Relaxed structures: amorphous La73Hf27 oxynitride with 6% N

A learned potential made each cell by melting and quenching, and DFT then relaxed it at 0 K.

A cell of the glass, with its volume free (Hf11La28N4O58), relaxed in r2SCAN+rVV10:
101
Lattice="11.8347 0 0 0 11.8347 0 0 0 11.8347" pbc="T T T"
La 2.648 6.799 0.1
La 5.183 0.028 0.258
O 5.314 4.71 0.32
O 7.757 5.798 0.339
O 10.616 6.409 0.342
O 10.647 3.173 0.437
La 7.131 3.127 0.525
O 1.604 4.651 0.471
O 8.924 8.694 0.479
Hf 8.161 10.541 0.51
O 2.518 1.808 1.139
O 7.485 0.796 1.151
O 5.112 2.216 1.162
La 1.899 11.365 1.205
O 11.612 0.84 1.342
Hf 5.743 6.476 1.26
O 6.486 10.326 1.727
La 9.684 5.129 1.958
O 0.348 9.708 1.963
La 0.713 2.946 2.128
N 3.886 6.705 2.207
O 3.987 11.321 2.223
O 8.995 10.759 2.432
O 7.638 3.981 2.665
O 6.601 7.531 2.716
Hf 7.368 0.043 3.098
La 3.856 1.856 3.088
La 4.894 9.277 3.268
La 10.987 11.54 3.298
O 1.554 0.687 3.476
O 2.555 3.901 3.527
N 10.051 6.65 3.636
La 8.457 8.567 3.561
La 0.225 8.039 3.67
Hf 3.436 5.749 3.944
O 6.017 1.305 4.043
O 8.664 1.306 4.044
O 11.202 3.336 4.109
Hf 6.983 3.112 4.28
O 1.579 6.345 4.423
O 6.855 10.386 4.406
O 10.427 9.609 4.579
N 5.226 4.114 4.708
O 4.36 7.397 4.973
O 1.21 9.54 5.173
O 4.023 10.568 5.16
La 2.023 0.107 5.611
O 11.414 0.148 5.644
La 10.058 2.111 5.687
O 8.164 3.757 5.713
La 0.915 4.369 5.708
La 9.553 5.873 5.715
O 7.869 7.476 5.673
O 2.21 2.474 6.03
O 3.127 5.173 6.24
La 5.988 6.124 6.225
Hf 4.045 3.316 6.252
Hf 11.292 10.009 6.43
La 5.835 11.324 6.407
La 3.05 8.767 6.515
O 10.848 7.909 6.796
O 10.659 4.042 6.915
O 4.652 1.49 6.953
O 9.728 10.464 7.594
O 1.096 10.569 7.591
O 7.288 1.438 7.896
O 7.617 5.68 7.858
La 8.476 8.343 7.887
O 6.919 10.027 8.027
N 4.75 4.038 8.056
O 4.834 7.044 8.125
O 2.162 7.445 8.098
O 4.056 10.353 8.053
Hf 3.087 5.675 8.27
O 1.199 4.981 8.447
La 8.786 3.767 8.492
Hf 5.581 2.265 8.686
La 0.021 7.127 8.757
La 8.566 11.722 9.12
La 2.386 11.592 9.348
O 9.893 1.881 9.68
O 9.808 5.511 9.724
La 5.348 9.187 9.66
O 10.07 8.313 9.78
La 5.984 5.68 9.859
O 7.378 7.636 9.881
O 4.377 1.429 10.037
O 6.821 3.329 9.964
O 3.47 5.442 10.22
O 0.914 2.232 10.532
La 11.792 4.369 10.635
O 0.995 7.879 10.784
O 6.913 10.801 10.752
O 0.573 11.36 10.879
Hf 9.01 6.987 11.029
O 3.51 10.551 11.043
Hf 11.146 1.2 11.219
O 9.695 11.38 11.281
La 3.427 3.272 11.448
O 5.072 7.495 11.538
La 11.258 9.335 11.578

A cell of the glass, with its volume free (Hf10La29N3O59), relaxed in r2SCAN+rVV10:
101
Lattice="11.6869 0 0 0 11.6869 0 0 0 11.6869" pbc="T T T"
O 1.094 8.664 0.309
O 10.878 2.758 0.42
Hf 5.93 3.864 0.37
O 4.303 5.191 0.4
O 10.017 11.053 0.485
O 1.827 2.323 0.557
O 1.198 4.889 0.65
O 4.95 8.02 0.687
O 9.639 6.342 1.004
La 0.133 0.737 1.212
O 7.487 2.711 1.166
O 5.539 11.647 1.386
La 8.078 0.397 1.461
O 8.216 8.773 1.568
La 10.632 8.766 1.605
La 2.779 9.611 1.555
O 4.682 2.605 1.789
La 11.005 4.864 1.96
O 2.778 7.256 1.95
O 6.411 5.119 2.13
Hf 4.661 6.384 2.082
O 2.769 0.254 2.228
La 6.122 9.479 2.216
La 2.538 3.525 2.447
La 8.098 6.681 2.908
Hf 4.549 0.939 2.984
O 0.621 1.934 3.129
O 10.861 10.628 3.087
O 9.143 1.279 3.302
O 11.076 6.991 3.301
O 5.808 7.474 3.38
La 7.321 3.273 3.491
O 1.789 9.477 3.513
O 9.336 4.495 3.576
O 3.739 5.541 3.654
O 7.628 10.561 3.697
O 4.832 10.793 3.942
La 1.788 7.226 4.123
O 0.951 4.528 4.226
O 6.046 1.441 4.335
La 1.617 0.141 4.444
N 3.346 2.249 4.475
Hf 9.495 10.952 4.506
La 10.684 2.486 4.612
O 8.096 6.605 5.329
Hf 6.382 11.179 5.285
O 6.097 4.007 5.392
La 10.408 6.003 5.484
La 5.085 6.42 5.57
O 10.94 0.105 5.699
O 8.193 0.376 5.81
Hf 2.031 3.642 5.795
O 9.597 9.356 5.78
Hf 4.916 2.367 5.962
O 0.42 7.463 6.128
O 0.838 2.075 6.162
O 3.332 7.857 6.159
O 9.734 3.702 6.34
O 6.048 9.443 6.299
O 3.351 5.024 6.586
O 2.082 10.948 6.585
O 5.222 0.447 6.674
La 0.091 9.601 6.85
O 0.574 4.688 7.015
La 7.856 8.316 7.132
O 3.243 2.545 7.215
La 7.534 4.516 7.352
La 3.856 9.823 7.469
La 9.546 0.744 7.646
O 6.301 6.479 7.701
O 5.838 2.914 7.807
La 1.966 6.609 7.783
O 9.647 5.877 7.974
La 1.68 1.082 8.196
Hf 10.724 4.048 8.159
O 7.938 10.934 8.316
O 8.881 2.865 8.572
N 1.596 8.867 8.786
O 11.004 10.808 8.892
La 6.181 0.884 8.975
La 3.983 4.002 9.001
O 11.579 2.387 9.081
O 4.205 11.46 9.339
O 3.842 6.539 9.417
O 7.803 8.169 9.575
O 1.707 4.962 9.693
O 2.487 2.435 9.849
O 10.71 4.594 10.168
La 5.899 6.938 10.239
Hf 0.563 9.719 10.249
La 8.839 10.199 10.294
La 9.417 6.54 10.354
O 5.217 2.566 10.635
O 10.544 8.575 10.642
O 7.935 0.743 10.744
N 7.123 4.91 10.689
Hf 0.855 3.45 10.779
La 8.892 2.96 10.877
O 1.56 11.238 11.187
La 2.332 6.621 11.3
La 3.591 0.991 11.435

A cell of the glass, with its volume free (Hf10La28N4O56), relaxed in r2SCAN+rVV10:
98
Lattice="11.5667 0 0 0 11.5667 0 0 0 11.5667" pbc="T T T"
O 10.103 3.211 0.26
O 10.443 0.392 0.381
La 8.97 6.102 0.386
Hf 4.665 6.917 0.456
O 4.455 10.744 0.881
O 4.131 1.905 0.965
O 4.765 5.109 1.306
O 2.951 8.003 1.346
O 7.701 0.769 1.373
Hf 11.273 10.245 1.38
La 0.461 2.081 1.454
La 1.06 6.522 1.496
La 7.151 9.832 1.586
O 1.735 4.12 1.707
N 1.526 11.312 1.654
O 7.878 4.687 1.916
O 8.155 7.7 1.857
La 6.306 2.789 2.021
O 5.451 7.986 2.017
Hf 3.499 0.371 2.163
O 10.502 6.121 2.411
O 9.479 10.203 2.415
O 0.307 8.892 2.882
La 6.559 6.192 3.136
O 5.141 1.033 3.39
N 10.822 2.047 3.494
La 9.621 4.166 3.516
La 9.732 8.048 3.567
La 3.553 8.285 3.559
O 5.462 4.113 3.676
La 3.117 4.159 3.663
O 7.86 2.55 3.826
O 2.234 6.357 3.802
O 3.494 10.612 3.816
La 9.011 0.579 3.906
O 2.54 1.646 3.85
La 1.156 10.652 4.322
O 8.146 5.674 4.785
O 7.965 9.554 4.753
Hf 4.033 0.75 5.07
O 5.495 7.671 5.088
O 10.873 11.376 5.403
La 0.278 2.228 5.647
La 6.807 3.582 5.56
O 2.012 8.853 5.607
O 1.815 4.104 5.759
O 10.431 7.711 5.817
O 4.849 4.971 5.944
Hf 6.385 9.323 5.941
La 1.103 6.671 5.986
O 5.295 10.929 5.959
N 9.828 3.626 6.179
O 4.863 2.072 6.33
O 2.458 0.277 6.407
O 8.466 0.864 6.588
La 9.65 9.927 6.659
Hf 5.183 6.635 6.953
La 9.289 5.89 7.092
O 3.094 6.813 7.233
La 3.535 3.897 7.379
O 7.481 9.833 7.545
O 5.206 8.588 7.56
La 3.023 9.612 7.599
La 6.419 0.64 7.716
O 7.028 6.322 7.702
Hf 9.253 2.451 7.753
O 7.135 2.882 7.842
O 11.245 1.866 8.117
O 11.372 6.281 8.204
O 10.717 9.49 8.577
La 2.554 1.285 8.789
O 4.712 5.555 8.753
O 9.169 4.168 9.005
O 4.473 11.339 9.029
O 2.132 4.664 9.101
O 1.693 8.128 9.233
Hf 2.935 6.562 9.334
O 1.755 10.918 9.332
O 4.436 2.618 9.511
La 6.85 8.348 9.511
O 8.9 1.106 9.592
La 6.689 4.391 9.579
Hf 11.129 7.8 9.698
La 11.046 11.428 9.724
La 11.445 4.166 9.757
O 9.106 7.457 9.816
O 4.272 7.99 10.252
O 1.379 2.299 10.625
La 5.529 0.601 10.943
O 6.924 10.159 10.947
O 11.304 6.157 11.046
O 7.017 2.664 11.142
O 6.51 6.486 11.062
La 2.566 9.597 11.211
La 3.229 3.745 11.345
O 2.85 6.044 11.278
N 0.054 9.153 11.334
Hf 8.833 1.711 11.504

A cell of the glass, with its volume free (Hf11La28N4O58), relaxed in r2SCAN+rVV10:
101
Lattice="11.6834 0 0 0 11.6834 0 0 0 11.6834" pbc="T T T"
O 6.417 7.175 0.141
O 0.563 9.362 0.152
La 5.783 4.651 0.445
Hf 8.388 6.857 0.426
O 7.771 1.131 0.622
O 1.783 1.588 0.563
O 10.325 7.408 0.73
Hf 2.023 8.119 0.679
O 4.184 2.954 0.818
O 11.172 3.958 0.816
O 8.264 4.954 0.767
O 6.154 10.332 1.032
La 1.82 3.959 1.098
O 3.776 0.126 1.329
O 10.325 0.464 1.491
O 3.676 9.124 1.469
La 9.255 2.796 1.867
La 10.101 9.664 1.866
La 5.857 1.276 1.965
O 8.088 7.443 2.386
La 5.784 8.299 2.404
O 5.167 6.056 2.464
O 1.699 7.438 2.548
Hf 2.257 0.682 2.575
O 6.774 3.328 2.604
La 11.205 6.169 2.562
O 0.847 10.904 2.615
O 0.691 2.035 3.037
O 1.428 4.742 3.205
O 9.572 4.713 3.497
O 3.156 2.298 3.577
La 7.301 5.414 3.566
O 10.846 8.213 3.719
O 9.127 10.556 3.945
La 10.972 0.425 3.988
O 9.202 1.983 4.109
La 3.298 6.049 4.053
O 5.855 0.659 4.231
La 1.514 9.068 4.18
O 2.828 11.308 4.318
O 4.087 8.216 4.41
Hf 1.424 3.242 4.593
O 6.745 8.611 4.799
La 4.9 10.3 5.138
La 4.83 2.762 5.231
O 5.458 5.105 5.19
La 9.09 8.524 5.3
La 7.887 0.382 5.385
O 1.674 7.136 5.404
La 9.551 3.783 5.728
O 2.853 4.063 5.736
O 0.713 1.683 5.802
O 0.048 4.284 5.797
O 0.352 10.638 5.799
O 8.196 6.092 5.925
Hf 2.036 0.076 6.189
La 5.695 7.055 6.339
O 3.46 1.493 6.659
O 9.08 1.75 6.922
O 8.997 10.398 6.913
La 0.539 6.316 7.026
O 3.31 10.361 7.002
N 6.225 11 6.986
O 6.065 2.412 7.449
O 10.161 7.429 7.477
La 10.685 0.167 7.789
O 7.323 8.18 7.904
Hf 8.523 6.328 8.022
O 1.398 0.331 8.116
La 1.447 2.711 8.08
O 3.901 6.667 8.12
O 9.369 4.506 8.22
Hf 7.466 10.162 8.211
O 6.566 5.747 8.261
La 4.751 0.511 8.352
La 4.827 4.253 8.552
La 7.993 2.511 8.949
O 1.335 4.911 8.943
O 1.025 7.682 8.952
La 2.003 9.797 8.969
O 8.125 0.067 9.407
O 3.367 2.419 9.493
O 11.265 10.497 9.507
N 11.172 2.292 9.615
La 5.574 7.547 9.738
Hf 2.496 6.449 9.865
O 6.045 9.957 9.943
O 6.357 3.533 10.134
O 8.907 6.731 10.062
La 10.718 8.379 10.172
La 10.928 4.526 10.289
O 3.046 11.305 10.425
O 4.215 5.463 10.51
N 3.365 8.426 10.595
O 5.403 0.579 10.981
La 11.606 0.48 11.317
Hf 3.598 1.499 11.256
Hf 7.405 11.147 11.275
O 8.816 9.706 11.517
N 1.486 6.21 11.632
Hf 4.368 10.215 11.588

A cell of the glass, with its volume free (Hf10La27N3O56), relaxed in r2SCAN+rVV10:
96
Lattice="11.5267 0 0 0 11.5267 0 0 0 11.5267" pbc="T T T"
O 2.653 9.98 0.012
O 8.439 5.237 0.106
N 1.251 2.213 0.413
Hf 1.468 4.273 0.481
Hf 2.438 0.388 0.635
La 4.435 3.053 0.648
O 6.277 1.225 0.671
La 4.832 9.062 0.702
O 10.817 9.739 0.796
La 10.692 1.031 0.93
La 7.671 3.196 0.941
O 5.737 5.316 0.991
La 1.237 8.04 1.132
O 0.173 5.652 1.196
Hf 7.354 6.498 1.322
La 8.434 9.816 1.287
O 3.447 7.454 1.522
O 3.632 1.159 1.952
O 1.03 0.011 2.067
O 2.728 4.06 2.13
O 8.881 7.733 2.226
O 9.583 2.705 2.307
O 6.241 10.004 2.297
O 9.208 0.042 2.611
O 5.89 3.17 2.646
O 8.168 5.243 2.969
La 4.228 5.753 3.004
O 6.341 7.191 3.04
La 5.722 0.713 3.051
La 10.555 4.812 3.199
O 0.706 8.217 3.394
La 11.222 10.275 3.511
La 1.881 2.157 3.595
O 3.973 10.614 3.98
Hf 9.364 1.557 4.132
Hf 8.346 7.091 4.118
O 11.37 1.234 4.185
La 5.509 9.003 4.408
O 0.827 4.062 4.477
O 7.358 1.633 4.661
La 6.889 3.984 4.655
O 3.87 7.32 4.744
O 9.918 6.249 5.016
O 4.567 1.448 5.067
O 9.476 3.358 5.066
O 4.65 4.726 5.194
O 8.534 8.771 5.228
O 1.375 10.342 5.317
La 1.793 8.001 5.432
O 9.573 11.389 5.369
O 6.546 10.793 5.541
O 7.135 6.336 5.612
Hf 3.337 11.278 5.738
O 2.098 1.396 5.93
Hf 6.198 1.084 6.427
La 0.091 0.303 6.609
La 11.249 4.281 6.567
O 3.701 9.424 6.582
Hf 8.271 10.373 6.569
La 3.7 3.232 6.691
La 5.1 6.619 6.825
O 6.257 3.069 6.918
O 0.869 6.517 7.01
La 8.813 7.019 7.298
O 4.51 0.482 7.496
O 7.288 8.871 7.713
O 1.635 3.634 7.804
N 7.587 0.563 7.873
O 9.888 10.51 7.93
O 10.521 1.973 8.02
O 4.095 5.086 8.075
O 9.643 5.104 8.286
O 6.877 5.997 8.489
O 1.367 10.882 8.49
La 7.705 3.758 8.637
La 1.993 5.906 8.931
La 3.479 9.926 8.896
Hf 9.296 0.739 9.087
O 3.869 7.597 9.187
La 1.156 2.055 9.442
O 9.285 7.991 9.5
Hf 7.446 9.023 9.734
La 11.149 9.622 9.86
La 5.968 0.874 9.972
O 5.633 10.078 10.059
O 0.454 4.37 10.214
La 5.24 5.873 10.208
O 11.002 0.47 10.275
O 6.003 3.472 10.272
O 8.52 2.086 10.378
O 0.63 7.526 10.362
O 8.462 10.605 10.435
O 3.508 1.118 10.53
La 10.292 5.991 10.509
O 3.094 4.763 10.951
N 6.881 7.933 11.418

A cell of the glass, with its volume free (Hf10La28N4O56), relaxed in r2SCAN+rVV10:
98
Lattice="11.6732 0 0 0 11.6732 0 0 0 11.6732" pbc="T T T"
O 10.235 4.063 0.109
Hf 8.857 2.583 0.246
Hf 1.032 11.593 0.248
O 3.043 0.382 0.398
Hf 6.737 5.634 0.43
O 11.205 1.32 0.584
O 8.293 0.632 0.71
La 4.124 8.01 0.826
La 5.043 2.63 0.861
N 11.057 10.143 0.855
La 8.931 8.085 1.217
N 1.626 8.267 1.381
O 6.388 7.394 1.583
O 5.47 0.5 1.795
O 5.421 4.715 1.806
O 8.287 5.636 1.957
O 1.014 4.387 2.314
Hf 3.377 0.003 2.408
La 10.059 0.333 2.443
O 9.165 2.565 2.353
O 4.391 9.821 2.38
N 1.333 11.401 2.446
Hf 0.435 9.53 2.481
La 10.157 4.555 2.681
O 8.638 9.925 2.909
O 3.625 1.982 2.984
O 10.701 7.9 2.955
La 1.167 6.626 3.122
O 3.561 6.626 3.239
La 6.562 10.803 3.335
La 3.339 4.194 3.36
La 6.499 6.063 3.579
O 10.933 10.549 4.157
O 1.449 8.72 4.443
Hf 9.555 8.902 4.512
O 3.399 11.29 4.548
La 3.91 8.662 4.608
O 5.511 3.941 4.656
O 9.494 4.222 4.833
N 8.217 7.336 4.776
O 6.551 0.85 4.862
La 7.62 2.928 5.293
O 5.975 9.7 5.257
La 1.184 11.014 5.339
La 4.322 1.585 5.446
O 0.693 5.973 5.401
O 5.51 6.975 5.588
O 2.982 3.565 5.702
O 10.799 8.163 5.914
O 8.536 9.793 6.12
Hf 6.992 8.192 6.256
La 9.619 5.931 6.393
Hf 1.09 7.619 6.578
O 2.96 8.431 6.647
La 4.758 5.043 6.713
O 7.098 4.409 7.039
O 0.709 1.064 7.061
La 1.144 4.262 7.069
O 8.265 1.646 7.169
La 6.9 11.326 7.151
O 0.796 9.706 7.435
O 5.379 1.599 7.494
O 2.54 5.979 7.611
O 8.25 7.437 7.786
O 5.79 8.928 7.862
O 10.389 4.294 8.008
O 11.511 6.943 8.05
La 10.09 9.112 8.003
La 10.299 1.966 8.116
O 3.034 11.494 8.308
La 3.58 9.252 8.73
Hf 1.014 11.401 8.656
O 4.627 4.042 8.825
O 10.636 11.349 8.751
La 6.822 2.971 8.896
O 7.929 10.399 9.051
O 1.551 3.757 9.28
La 3.435 1.952 9.373
La 6.952 8.198 9.782
La 10.336 5.851 9.948
O 8.981 1.914 10.031
La 3.054 5.51 9.954
O 1.143 1.145 10.149
O 5.491 1.541 10.421
O 2.621 7.828 10.38
O 10.464 8.259 10.424
O 1.211 10.162 10.36
O 4.985 9.374 10.698
La 9.474 11.025 10.763
O 5.299 6.372 10.886
O 8.207 6.504 10.98
O 0.617 6.13 11.127
Hf 0.79 8.226 11.181
O 3.186 3.539 11.543
O 7.184 3.641 11.517
La 6.062 11.203 11.452
O 7.777 9.553 11.63
La 0.859 3.377 11.671
